Relaxed structures: P-3m1 AgScSe2(0001) on F-43m GaAs(111)A

4 cells of AgScSe2(0001) on 4 of GaAs(111)A, with [2-1-10] along [10-1]; the film is strained by +2.8% and +2.8% in the plane and −2.1% along its normal. The learned potential PET-MAD placed the film on the substrate, for up to three pairs of terminations. DFT then relaxed up to 6 Å on each side of the interface, with the rest of the substrate held and the rest of the film rigid, and the same atoms of each slab alone.

The interface (16 Ag, 28 As, 28 Ga, 16 Sc and 32 Se atoms), relaxed in r2SCAN+rVV10:
120
Lattice="7.9899 0 0 3.9949 6.9194 0 0 0 61.44" pbc="T T F"
Ga 7.988 0.003 6.806
As 3.997 2.302 7.671
As 7.989 2.205 8.096
As 5.909 5.815 8.085
As 10.079 5.814 8.091
Ga 2.13 3.381 8.748
Ga 3.997 0.145 8.753
Ga 5.86 3.387 8.752
Ga 4.004 6.919 9.314
As 5.996 3.461 11.281
As 9.984 3.462 11.278
As 7.991 6.913 11.28
As 3.994 6.918 11.616
Ga 1.998 1.153 12.169
Ga 5.992 1.153 12.169
Ga 3.995 4.613 12.169
Ga 7.99 4.613 12.169
As 1.998 1.153 14.616
As 5.992 1.153 14.616
As 3.995 4.613 14.616
As 7.99 4.613 14.616
Ga 3.995 2.307 15.431
Ga 7.99 2.307 15.431
Ga 5.992 5.766 15.431
Ga 9.987 5.766 15.431
As 3.995 2.307 17.878
As 7.99 2.307 17.878
As 5.992 5.766 17.878
As 9.987 5.766 17.878
Ga 0 0 18.693
Ga 3.995 0 18.693
Ga 1.998 3.46 18.693
Ga 5.992 3.46 18.693
As 0 0 21.139
As 3.995 0 21.139
As 1.998 3.46 21.139
As 5.992 3.46 21.139
Ga 1.998 1.153 21.955
Ga 5.992 1.153 21.955
Ga 3.995 4.613 21.955
Ga 7.99 4.613 21.955
As 6 1.149 24.418
As 1.995 1.154 24.407
As 3.99 4.615 24.406
As 8.003 4.605 24.377
Ga 3.996 2.306 25.215
Ga 7.992 2.318 25.238
Ga 6.012 5.752 25.18
Ga 9.977 5.757 25.24
As 5.927 5.81 27.602
As 3.987 2.309 27.705
As 8 2.315 27.681
As 10.011 5.753 27.683
Ga 7.957 6.808 28.242
Ga 6.056 3.554 28.251
Ga 9.935 3.489 28.41
Ag 0.017 0.004 28.59
Ag 5.966 1.145 29.886
Se 9.977 3.448 30.961
Se 6.002 3.551 30.973
Se 7.897 6.836 30.976
Se 4.069 6.854 31.207
Sc 3.987 2.286 32.412
Sc 7.987 2.284 32.454
Sc 9.988 5.748 32.46
Sc 5.991 5.743 32.596
Se 5.962 1.149 33.937
Se 2.021 1.168 33.992
Se 3.974 4.551 33.999
Se 8.009 4.577 34.009
Ag 3.981 2.267 35.691
Ag 7.975 2.267 35.691
Ag 5.978 5.726 35.691
Ag 9.973 5.726 35.691
Se 1.982 3.419 37.415
Se 5.977 3.419 37.415
Se 3.98 6.879 37.415
Se 7.975 6.879 37.415
Sc 3.979 2.268 38.918
Sc 7.974 2.268 38.918
Sc 5.977 5.728 38.918
Sc 9.972 5.728 38.918
Se 1.982 1.115 40.421
Se 5.977 1.115 40.421
Se 3.979 4.575 40.421
Se 7.974 4.575 40.421
Ag 3.981 2.267 42.144
Ag 7.975 2.267 42.144
Ag 5.978 5.726 42.144
Ag 9.973 5.726 42.144
Se 1.982 3.419 43.869
Se 5.977 3.419 43.869
Se 3.98 6.879 43.869
Se 7.975 6.879 43.869
Sc 3.979 2.268 45.371
Sc 7.974 2.268 45.371
Sc 5.977 5.728 45.371
Sc 9.972 5.728 45.371
Se 1.982 1.115 46.875
Se 5.977 1.115 46.875
Se 3.979 4.575 46.875
Se 7.974 4.575 46.875
Ag 3.981 2.267 48.598
Ag 7.975 2.267 48.598
Ag 5.978 5.726 48.598
Ag 9.973 5.726 48.598
Se 1.98 3.424 50.293
Se 5.975 3.424 50.293
Se 3.98 6.867 50.383
Se 7.975 6.867 50.383
Sc 3.974 2.311 51.755
Sc 7.969 2.311 51.755
Sc 5.972 5.67 51.892
Sc 9.967 5.67 51.892
Se 1.982 1.084 53.341
Se 5.977 1.084 53.341
Se 3.978 4.589 53.331
Se 7.973 4.589 53.331
Ag 3.982 2.273 54.611
Ag 7.977 2.273 54.611

The strained slab of P-3m1 AgScSe2(0001) alone (16 Ag, 16 Sc and 32 Se atoms), relaxed in r2SCAN+rVV10:
64
Lattice="7.9899 0 0 3.9949 6.9194 0 0 0 38.4" pbc="T T F"
Ag 1.967 1.167 6.931
Ag 5.961 1.167 6.932
Se 5.984 3.523 7.85
Se 9.979 3.523 7.85
Se 3.969 6.736 7.816
Se 7.964 6.735 7.815
Sc 3.975 2.293 9.265
Sc 7.97 2.291 9.265
Sc 5.967 5.711 9.39
Sc 9.961 5.711 9.39
Se 1.982 1.119 10.81
Se 5.977 1.119 10.809
Se 3.976 4.565 10.858
Se 7.971 4.565 10.858
Ag 3.968 2.256 12.548
Ag 7.963 2.256 12.548
Ag 5.966 5.716 12.548
Ag 9.961 5.716 12.548
Se 1.97 3.408 14.272
Se 5.965 3.408 14.272
Se 3.967 6.868 14.272
Se 7.962 6.868 14.272
Sc 3.967 2.257 15.775
Sc 7.962 2.257 15.775
Sc 5.964 5.717 15.775
Sc 9.959 5.717 15.775
Se 1.97 1.105 17.279
Se 5.965 1.105 17.279
Se 3.967 4.564 17.279
Se 7.962 4.564 17.279
Ag 3.968 2.256 19.002
Ag 7.963 2.256 19.002
Ag 5.966 5.716 19.002
Ag 9.961 5.716 19.002
Se 1.97 3.408 20.726
Se 5.965 3.408 20.726
Se 3.967 6.868 20.726
Se 7.962 6.868 20.726
Sc 3.967 2.257 22.228
Sc 7.962 2.257 22.228
Sc 5.964 5.717 22.228
Sc 9.959 5.717 22.228
Se 1.97 1.105 23.732
Se 5.965 1.105 23.732
Se 3.967 4.564 23.732
Se 7.962 4.564 23.732
Ag 3.968 2.256 25.455
Ag 7.963 2.256 25.455
Ag 5.966 5.716 25.455
Ag 9.961 5.716 25.455
Se 5.963 3.413 27.15
Se 9.958 3.413 27.15
Se 3.968 6.856 27.241
Se 7.963 6.856 27.241
Sc 3.962 2.301 28.612
Sc 7.957 2.301 28.612
Sc 5.96 5.66 28.749
Sc 9.955 5.66 28.749
Se 1.97 1.074 30.198
Se 5.965 1.074 30.198
Se 3.966 4.579 30.188
Se 7.961 4.579 30.188
Ag 3.97 2.262 31.468
Ag 7.965 2.262 31.468

The interface (16 Ag, 28 As, 28 Ga, 16 Sc and 32 Se atoms), relaxed in r2SCAN+rVV10:
120
Lattice="7.9899 0 0 3.9949 6.9194 0 0 0 64" pbc="T T F"
As 4.051 2.331 7.681
As 7.944 2.33 7.683
As 5.997 5.704 7.678
Ga 0.418 0.232 8.779
Ga 3.59 0.231 8.776
Ga 2.004 2.982 8.776
Ga 5.997 3.459 8.758
As 5.994 3.458 11.211
As 9.989 3.481 11.186
As 8.008 6.909 11.189
As 11.969 6.908 11.189
Ga 1.998 1.155 12.014
Ga 5.993 1.17 12.01
Ga 4.011 4.605 12.01
Ga 7.975 4.605 12.01
As 1.998 1.153 14.467
As 5.992 1.153 14.467
As 3.995 4.613 14.467
As 7.99 4.613 14.467
Ga 3.995 2.307 15.283
Ga 7.99 2.307 15.283
Ga 5.992 5.766 15.283
Ga 9.987 5.766 15.283
As 3.995 2.307 17.729
As 7.99 2.307 17.729
As 5.992 5.766 17.729
As 9.987 5.766 17.729
Ga 0 0 18.545
Ga 3.995 0 18.545
Ga 1.998 3.46 18.545
Ga 5.992 3.46 18.545
As 0 0 20.991
As 3.995 0 20.991
As 1.998 3.46 20.991
As 5.992 3.46 20.991
Ga 1.998 1.153 21.807
Ga 5.992 1.153 21.807
Ga 3.995 4.613 21.807
Ga 7.99 4.613 21.807
As 1.998 1.153 24.253
As 5.992 1.153 24.253
As 3.995 4.613 24.253
As 7.99 4.613 24.253
Ga 4.002 2.302 25.018
Ga 7.992 2.312 25.024
Ga 9.992 5.764 25.098
Ga 5.978 5.763 25.158
As 4.015 2.348 27.442
As 8.199 2.43 27.422
As 10.049 5.753 27.585
As 5.863 5.755 27.745
Ga 7.974 6.912 27.879
Ga 6.119 3.313 28.279
Ga 7.85 0.241 28.493
Ga 2.149 3.49 28.666
As 7.593 1.767 30.48
Ag 5.217 2.875 30.657
Ag 2.272 2.821 31.002
Se 2.953 0.961 32.691
Se 6.957 0.959 32.71
Se 4.91 4.45 32.742
Se 8.901 4.442 32.751
Sc 2.912 3.285 34.187
Sc 6.927 3.336 34.177
Sc 4.997 6.737 34.176
Sc 8.874 6.694 34.158
Se 4.952 2.111 35.671
Se 8.921 2.121 35.698
Se 6.933 5.603 35.691
Se 10.937 5.635 35.65
Ag 2.916 3.275 37.376
Ag 6.91 3.275 37.376
Ag 4.913 6.734 37.376
Ag 8.908 6.734 37.376
Se 2.915 0.967 39.1
Se 6.91 0.967 39.1
Se 4.912 4.427 39.1
Se 8.907 4.427 39.1
Sc 2.914 3.276 40.603
Sc 6.909 3.276 40.603
Sc 4.912 6.736 40.603
Sc 8.907 6.736 40.603
Se 4.912 2.123 42.107
Se 8.907 2.123 42.107
Se 6.909 5.583 42.107
Se 10.904 5.583 42.107
Ag 2.916 3.275 43.83
Ag 6.91 3.275 43.83
Ag 4.913 6.734 43.83
Ag 8.908 6.734 43.83
Se 2.915 0.967 45.554
Se 6.91 0.967 45.554
Se 4.912 4.427 45.554
Se 8.907 4.427 45.554
Sc 2.914 3.276 47.056
Sc 6.909 3.276 47.056
Sc 4.912 6.736 47.056
Sc 8.907 6.736 47.056
Se 4.912 2.123 48.56
Se 8.907 2.123 48.56
Se 6.909 5.583 48.56
Se 10.904 5.583 48.56
Ag 2.916 3.275 50.283
Ag 6.91 3.275 50.283
Ag 4.913 6.734 50.283
Ag 8.908 6.734 50.283
Se 2.913 0.972 51.978
Se 6.908 0.972 51.978
Se 4.912 4.415 52.069
Se 8.907 4.415 52.069
Sc 4.907 6.779 53.441
Sc 8.902 6.779 53.441
Sc 2.91 3.219 53.577
Sc 6.905 3.219 53.577
Se 4.91 2.138 55.016
Se 8.905 2.138 55.016
Se 6.91 5.552 55.026
Se 10.905 5.552 55.026
Ag 4.915 6.74 56.296
Ag 8.91 6.74 56.296
